Relaxed structures from a DFT study of randomly placed interstitial C atoms in RhAl (Pm-3m); 11.8 per 100 lattice sites

They can include metastable forms, forms that only their symmetry keeps from distorting, and reference structures, such as a clean host or a free molecule. Many lattices were held, and may come from another functional. Learned potentials proposed many of the starting structures, and made any amorphous part.

A periodic cell (106 Al, 25 C and 106 Rh atoms), relaxed in PBEsol with the lattice free:
237
Lattice="-0.0035 -13.2744 5.8576 2.959 -6.672 -11.7856 14.6578 3.317 2.9204" pbc="T T T"
Rh 2.998 -6.672 -11.633
Al 4.444 -8.683 -10.263
C 4.56 -6.737 -10.126
C 8.934 -8.336 -9.002
Rh 9.016 -6.339 -8.984
Rh 5.888 -10.176 -8.893
Rh 11.856 -6.786 -8.916
Rh 2.908 -10.094 -8.85
Rh 3.076 -6.652 -8.734
Rh 5.98 -6.571 -8.571
Al 10.596 -5.011 -7.701
Al 7.419 -8.685 -7.635
Al 4.351 -11.733 -7.461
Al 10.421 -8.529 -7.541
Al 13.249 -8.541 -7.487
Al 4.428 -14.921 -7.431
Al 7.346 -11.723 -7.394
Al 4.397 -8.469 -7.365
Al 7.719 -5.094 -7.315
Al 16.178 -5.011 -7.329
Al 4.273 -4.897 -7.262
Al 13.331 -4.929 -7.302
C 7.175 -6.905 -6.725
Rh 5.837 -10.142 -6.052
Rh 9.172 -6.876 -6.108
Rh 11.903 -6.824 -6.07
Rh 2.909 -13.363 -5.986
Rh 8.847 -13.353 -5.957
Rh 11.779 -13.31 -5.957
Rh 11.78 -10.183 -5.993
Rh 14.734 -10.171 -6.019
Rh 2.849 -10.077 -5.994
Rh 8.895 -10.052 -6
C 9.563 -4.891 -5.986
Rh 2.972 -16.482 -5.875
Rh 5.861 -13.227 -5.947
Rh 14.742 -6.696 -5.95
Rh 2.722 -6.554 -5.896
Rh 14.967 -3.286 -5.918
Rh 2.904 -3.201 -5.88
Rh 5.881 -16.46 -5.815
Rh 5.452 -6.551 -5.814
Rh 5.822 -3.265 -5.842
Rh 11.352 -3.63 -5.735
Rh 8.634 -3.121 -5.726
Al 7.261 -8.241 -5.09
C 13.185 -3.162 -4.914
Al 10.333 -8.469 -4.578
C 13.251 -6.967 -4.557
Al 10.33 -18.045 -4.542
Al 4.322 -14.879 -4.527
Al 7.411 -14.904 -4.503
Al 3.998 -11.663 -4.531
Al 10.375 -11.733 -4.496
Al 13.236 -11.705 -4.491
Al 16.221 -11.666 -4.536
Al 7.761 -11.612 -4.478
C 5.881 -11.507 -4.525
Al 13.235 -8.863 -4.546
Al 16.125 -8.484 -4.529
Al 4.263 -8.365 -4.538
Al 16.198 -5.016 -4.485
Al 1.481 -4.825 -4.458
Al 13.224 -1.283 -4.47
Al 7.338 -18.189 -4.384
Al 10.341 -14.909 -4.45
Al 13.308 -14.5 -4.421
Al 13.175 -5.041 -4.429
Al 4.301 -4.841 -4.399
Al 16.13 -1.523 -4.422
Al 4.383 -18.029 -4.326
C 13.125 -16.38 -4.328
Al 7.166 -4.949 -4.346
Al 10.171 -1.618 -4.344
Al 10.171 -5.17 -4.145
C 5.787 -14.865 -3.202
C 7.253 -8.369 -3.179
Rh 14.56 -3.281 -3.185
Rh 8.836 -13.348 -3.05
Rh 2.895 -9.997 -3.078
Rh 5.864 -9.956 -3.091
Rh 5.806 -6.751 -3.054
Rh 11.744 -6.816 -3.069
Rh 14.663 -6.835 -3.068
Rh 2.955 -6.593 -3.058
Rh 8.836 -16.534 -3.041
Rh 2.929 -13.359 -3.047
Rh 11.768 -13.236 -2.971
Rh 14.776 -13.162 -2.967
Rh 5.862 -12.889 -3.008
Rh 11.704 -10.108 -3.013
Rh 14.668 -10.137 -3.033
Rh 8.769 -9.822 -3.021
Rh 8.685 -6.75 -3.029
Rh 5.817 -3.263 -2.961
Rh 11.627 -3.346 -2.979
Rh 2.919 -3.149 -2.96
Rh 2.943 -16.52 -2.935
Rh 14.755 -16.518 -2.922
Rh 8.735 -3.439 -2.895
Rh 5.883 -16.837 -2.829
Rh 11.889 -16.277 -2.663
C 1.432 -6.384 -1.659
Al 16.114 -5.106 -1.694
C 13.211 -3.577 -1.662
Al 7.219 -14.559 -1.613
Al 1.439 -12.109 -1.628
Al 4.325 -11.577 -1.598
C 1.493 -10.214 -1.558
C 10.18 -9.972 -1.58
Al 13.171 -8.469 -1.552
Al 16.02 -8.489 -1.619
Al 4.392 -8.301 -1.572
Al 7.265 -5.12 -1.588
Al 4.355 -5.01 -1.629
Al 10.251 -1.739 -1.556
Al 4.408 -14.934 -1.546
Al 9.996 -14.887 -1.505
Al 13.595 -14.782 -1.465
Al 16.256 -14.848 -1.473
Al 10.164 -11.924 -1.547
Al 13.188 -11.677 -1.543
Al 7.333 -11.58 -1.461
Al 16.157 -11.599 -1.515
Al 1.344 -8.299 -1.515
Al 10.237 -8.032 -1.498
Al 13.256 -5.477 -1.521
Al 10.284 -5.114 -1.513
Al 1.423 -4.495 -1.522
Al 7.244 -1.648 -1.522
C 13.135 0.245 -1.479
C 7.355 -16.468 -1.432
Al 4.379 -1.657 -1.449
Al 13.204 -1.664 -1.363
Al 1.471 -1.624 -1.387
Al 7.299 -8.262 -1.249
C 11.798 -15.135 -0.83
Rh 14.838 -3.433 -0.353
Rh 2.981 -9.911 -0.168
Rh 2.891 -6.599 -0.156
C 8.787 -1.715 -0.248
Rh 2.949 -13.435 -0.106
Rh 5.805 -13.251 -0.102
Rh 11.708 -13.174 -0.063
Rh 14.554 -10.08 -0.112
Rh 5.867 -9.922 -0.056
Rh 14.706 -6.863 -0.138
Rh 5.805 -6.668 -0.051
Rh 5.797 -3.73 -0.125
Rh 11.883 -3.514 -0.053
Rh 8.714 -13.328 -0.011
Rh 14.709 -13.107 -0.024
Rh 11.636 -10.061 -0.046
Rh 8.752 -10.003 -0.017
Rh 11.761 -6.713 -0.038
Rh 8.785 -6.635 -0.027
Rh 8.816 -3.779 -0.035
Rh 2.96 -3.35 -0.011
C 5.858 -1.671 -0.037
Rh 14.637 0.18 -0.038
Rh 5.844 0.376 0
Rh 8.857 0.356 0.042
Rh 2.953 -0.029 0.124
Rh 11.838 0.291 0.143
Al 4.356 -11.628 1.016
Al 1.565 -11.77 1.088
Al 4.317 -8.262 1.314
Al 10.22 -2.226 1.319
Al 7.387 -1.793 1.297
Al 4.421 -14.888 1.446
Al 7.289 -11.71 1.403
Al 13.131 -11.584 1.445
Al 16.11 -11.618 1.422
Al 13.144 -8.411 1.363
Al 1.442 -8.268 1.382
Al 7.339 -8.236 1.422
Al 4.314 -5.068 1.38
Al 7.319 -5.124 1.384
Al 13.214 -5.099 1.411
Al 1.448 -4.943 1.443
Al 4.437 -1.764 1.422
C 10.371 -0.323 1.444
Al 1.465 -14.836 1.459
Al 10.199 -11.915 1.467
C 10.182 -9.963 1.518
Al 10.217 -8.019 1.463
Al 10.356 -5.101 1.454
Al 13.086 -1.607 1.459
Al 7.222 -14.815 1.554
Al 10.271 1.677 1.626
Al 13.261 1.828 1.566
Rh 2.901 -6.666 2.832
Rh 5.799 -13.175 2.944
Rh 14.623 -13.115 2.915
C 4.143 -11.671 2.893
Rh 5.742 -10.292 2.875
Rh 14.614 -9.995 2.864
Rh 8.642 -9.945 2.886
Rh 2.901 -9.818 2.852
C 5.866 -8.415 2.887
Rh 14.616 -7.027 2.871
Rh 11.779 -6.717 2.907
Rh 8.784 -6.597 2.925
Rh 5.831 -6.487 2.914
C 14.606 -4.972 2.875
Rh 5.904 -3.711 2.869
Rh 8.802 -3.564 2.884
Rh 11.802 -3.409 2.881
Rh 14.631 -2.929 2.899
Rh 14.585 0.051 2.929
Rh 2.904 -13.356 2.971
Rh 11.66 -13.308 2.968
Rh 8.737 -13.206 2.979
C 1.607 -11.541 2.958
Rh 11.658 -9.854 2.973
Rh 11.736 0.052 2.987
Al 10.329 -5.056 4.328
Al 13.26 -5.053 4.349
Al 7.333 -11.545 4.385
Al 10.244 -11.496 4.371
Al 7.383 -8.25 4.392
Al 13.188 -8.302 4.442
Al 4.317 -8.229 4.404
Al 10.267 -8.173 4.381
Al 7.343 -5.064 4.404
Al 13.118 -1.651 4.403
Al 13.167 -11.125 4.494
Al 1.448 -11.53 4.835
Al 4.254 -11.47 4.771
Rh 5.88 -9.84 5.818
Rh 8.839 -9.843 5.803
Rh 14.711 -6.683 5.841
Rh 11.814 -6.576 5.829
Rh 14.643 -3.324 5.784
Rh 11.716 -9.752 5.954
Rh 14.704 -9.837 5.96
Al 13.26 -8.19 7.422

A periodic cell (106 Al, 25 C and 106 Rh atoms), relaxed in PBEsol with the lattice free:
237
Lattice="-0.0003 -6.5892 11.6768 -8.9001 9.8244 5.8075 -11.9404 -9.8863 -2.9196" pbc="T T T"
Al -7.329 -5.011 -1.272
Al -10.836 -8.648 -1.246
C -10.889 -6.714 -0.655
Rh -8.84 -6.638 -0.175
Rh -12.584 -10.124 0.049
C -14.473 -5.012 0.044
Rh -8.94 -3.578 -0.004
Rh -12.626 -6.247 0.125
Rh -5.877 -3.569 0.078
Rh -0.147 -0.132 0.066
C -5.922 -1.541 0.418
C -10.707 -9.579 0.722
Al -1.538 -1.829 1.234
Al -10.719 -7.67 1.291
Al -10.532 -4.912 1.447
Al -7.693 -1.977 1.402
Al -10.419 -1.785 1.446
Al -13.664 -8.154 1.522
Al -7.436 -5.079 1.506
Al -16.191 -4.797 1.545
Al -4.165 -1.79 1.479
Al -13.277 -1.612 1.532
Al -1.72 1.566 1.543
Al -13.437 -4.656 1.77
Rh -6.099 -0.41 2.301
Rh -9.46 -9.522 2.521
Rh -8.918 -0.099 2.73
Rh -6.1 3.437 2.683
Rh -9.017 -6.544 2.839
Rh -8.92 3.36 2.827
Rh -12.185 -9.77 2.862
Rh -5.922 -6.593 2.945
Rh -12.089 -6.466 2.929
Rh -2.904 -3.595 2.867
Rh -8.954 -3.455 2.922
Rh -5.974 -3.44 2.926
C -2.543 -1.516 2.933
Rh -14.761 -0.041 2.931
Rh -11.785 0.039 2.878
Rh -11.984 -13.066 3.022
Rh -11.847 -3.306 3.028
Rh -17.754 -3.209 2.994
Rh -14.818 -3.094 3.045
Rh -17.826 -0.247 2.953
Rh -3.494 0.296 3.031
Rh -3.331 3.076 3.002
Rh -15.003 -6.504 3.061
C -17.951 1.656 3.835
C -5.484 0.231 4.051
Al -7.344 1.205 4.112
Al -10.247 1.665 4.23
Al -10.672 -11.295 4.275
Al -10.61 -8.062 4.267
C -4.444 -3.33 4.318
Al -7.437 -1.724 4.292
Al -10.255 -1.622 4.271
Al -16.044 1.622 4.341
Al -13.259 1.672 4.306
Al -13.375 4.762 4.313
Al -10.664 4.821 4.255
Al -13.492 -8.164 4.38
Al -7.411 -8.043 4.364
Al -4.431 -5.262 4.421
Al -10.427 -5.049 4.361
Al -7.437 -4.991 4.385
Al -19.42 -1.701 4.381
Al -13.3 -1.541 4.389
Al -13.457 -11.424 4.45
Al -13.503 -4.939 4.47
Al -16.318 -4.716 4.521
Al -16.24 -1.555 4.455
Al -4.382 -1.441 4.488
Al -6.934 5.051 4.455
C -6.671 3.007 4.578
C -8.808 4.882 4.561
Al -1.614 -1.703 4.677
Al -4.755 2.015 4.656
Rh -9.048 -9.588 5.552
C -11.716 -1.633 5.639
Rh -17.663 0.062 5.716
Rh -8.645 3.078 5.655
Rh -11.974 -9.722 5.78
Rh -11.956 -6.611 5.848
Rh -8.973 -6.61 5.805
Rh -8.957 -3.371 5.766
Rh -5.927 -3.299 5.816
Rh -8.818 0.001 5.753
Rh -14.71 0.154 5.842
Rh -11.737 0.392 5.79
Rh -14.766 3.228 5.841
Rh -11.758 3.24 5.803
Rh -11.886 6.316 5.814
Rh -8.86 6.614 5.789
Rh -14.876 -9.847 5.88
Rh -14.908 -6.625 5.889
Rh -5.902 -6.614 5.908
Rh -11.9 -3.635 5.875
Rh -3.011 -3.361 5.874
Rh -14.916 -3.142 5.945
Rh -17.871 -3.007 5.91
Rh -3.062 0.139 5.948
Rh -5.876 -0.141 6.021
Rh -11.931 -13.167 6.076
Rh -5.886 3.512 6.347
Al -10.418 -11.228 7.107
Al -10.43 -8.29 7.239
Al -7.477 -1.676 7.201
Al -10.369 -1.581 7.194
Al -13.206 -1.269 7.214
Al -10.197 1.716 7.25
Al -10.225 4.786 7.175
Al -13.311 -11.458 7.294
Al -16.413 -8.503 7.34
Al -7.495 -8.496 7.26
Al -13.397 -8.264 7.303
Al -10.393 -4.952 7.279
Al -19.332 -4.59 7.348
Al -7.433 -4.619 7.279
C -13.427 -3.222 7.33
Al -19.516 -1.698 7.258
Al -4.353 -1.628 7.35
Al -16.335 -1.438 7.282
Al -7.326 1.545 7.324
Al -16.325 1.688 7.257
Al -13.214 1.775 7.277
Al -13.285 4.712 7.282
Al -4.361 -8.244 7.383
C -7.399 -6.551 7.419
C -16.259 -6.487 7.412
Al -13.364 -5.216 7.352
Al -4.448 -4.891 7.363
Al -1.461 -4.65 7.395
Al -16.504 -4.52 7.372
Al -4.516 1.629 7.436
Al -7.347 5.172 7.426
C -10.454 -13.135 7.687
C -7.104 -11.543 8.475
Rh -9.112 -6.602 8.614
Rh -8.642 -12.988 8.674
Rh -8.833 -10.068 8.682
Rh -11.88 -9.831 8.711
Rh -5.756 -6.635 8.737
Rh -11.943 -3.244 8.746
Rh -9.025 -3.189 8.663
Rh -5.905 -3.161 8.67
Rh -8.899 -0.027 8.677
Rh -11.743 0.137 8.706
Rh -14.569 0.276 8.697
Rh -8.757 3.292 8.674
Rh -8.938 6.56 8.744
Rh -14.84 -9.776 8.804
Rh -5.911 -9.843 8.765
Rh -14.791 -6.654 8.801
Rh -11.925 -6.71 8.775
Rh -2.896 -6.556 8.824
Rh -14.856 -3.453 8.81
Rh -2.896 -3.199 8.774
Rh -5.925 -0.097 8.804
Rh -11.728 3.249 8.76
Rh -17.713 -6.731 8.908
Rh -17.884 -3.12 8.93
C -16.52 0.091 8.897
Rh -12.087 -13.29 9.041
Rh -5.851 3.433 9.013
Al -16.088 -1.612 9.927
Al -13.405 -11.346 9.999
C -7.434 -6.616 9.985
Al -10.457 -11.512 10.111
Al -4.381 -4.794 10.122
Al -7.491 -4.608 10.101
Al -7.773 -1.664 10.139
Al -13.242 -1.526 10.088
Al -10.291 -8.634 10.199
Al -13.333 -8.246 10.236
C -10.443 -6.658 10.225
Al -13.322 -5.053 10.213
Al -16.353 -5.04 10.245
Al -19.421 -4.741 10.209
Al -10.428 -4.673 10.153
C -5.893 -1.668 10.191
Al -10.501 -1.616 10.165
Al -7.431 1.318 10.238
Al -10.324 1.552 10.211
Al -13.192 1.713 10.214
Al -10.336 4.933 10.207
Al -7.39 -8.579 10.305
Al -16.342 -8.307 10.269
Al -4.429 -8.284 10.312
Al -1.485 -4.944 10.311
Al -4.015 -1.623 10.32
C -7.409 3.296 10.342
C -17.808 -1.889 10.919
Rh -5.952 -6.24 11.427
C -14.75 -1.726 11.399
Rh -5.952 -3.248 11.546
Rh -9.077 3.305 11.53
Rh -8.905 -6.607 11.569
Rh -11.911 -3.342 11.63
Rh -8.985 -3.224 11.632
Rh -14.688 0.305 11.63
Rh -11.907 -9.85 11.694
Rh -14.789 -9.606 11.747
Rh -17.886 -6.689 11.714
Rh -14.822 -6.674 11.696
Rh -11.855 -6.671 11.687
Rh -3.104 -6.466 11.658
Rh -14.779 -3.741 11.683
Rh -2.982 -3.354 11.733
Rh -5.876 -0.159 11.722
Rh -8.943 -0.123 11.671
Rh -11.858 -0.016 11.661
Rh -11.864 3.225 11.726
Rh -17.903 -3.758 11.792
Al -16.454 -1.684 12.434
Al -7.493 -4.848 13.009
Al -4.652 -4.821 13.045
Al -13.406 -1.729 13.018
Al -13.278 -5.077 13.111
Al -10.355 -4.91 13.079
Al -10.479 -1.716 13.088
Al -7.465 -1.634 13.079
C -7.494 3.203 13.076
Al -16.327 -8.21 13.165
Al -16.304 -5.151 13.165
Al -4.34 -1.632 13.208
Al -10.37 1.255 13.188
Al -7.405 1.257 13.16
C -10.339 3.209 13.192
Al -19.374 -5.297 13.332
Rh -14.729 -3.468 14.512
Rh -11.867 -3.378 14.5
Rh -11.953 -0.15 14.567
Rh -8.898 -0.165 14.637
Rh -5.791 0.026 14.632
Rh -8.898 3.163 14.708
Al -10.489 1.486 16.022
Al -7.386 1.536 16.068
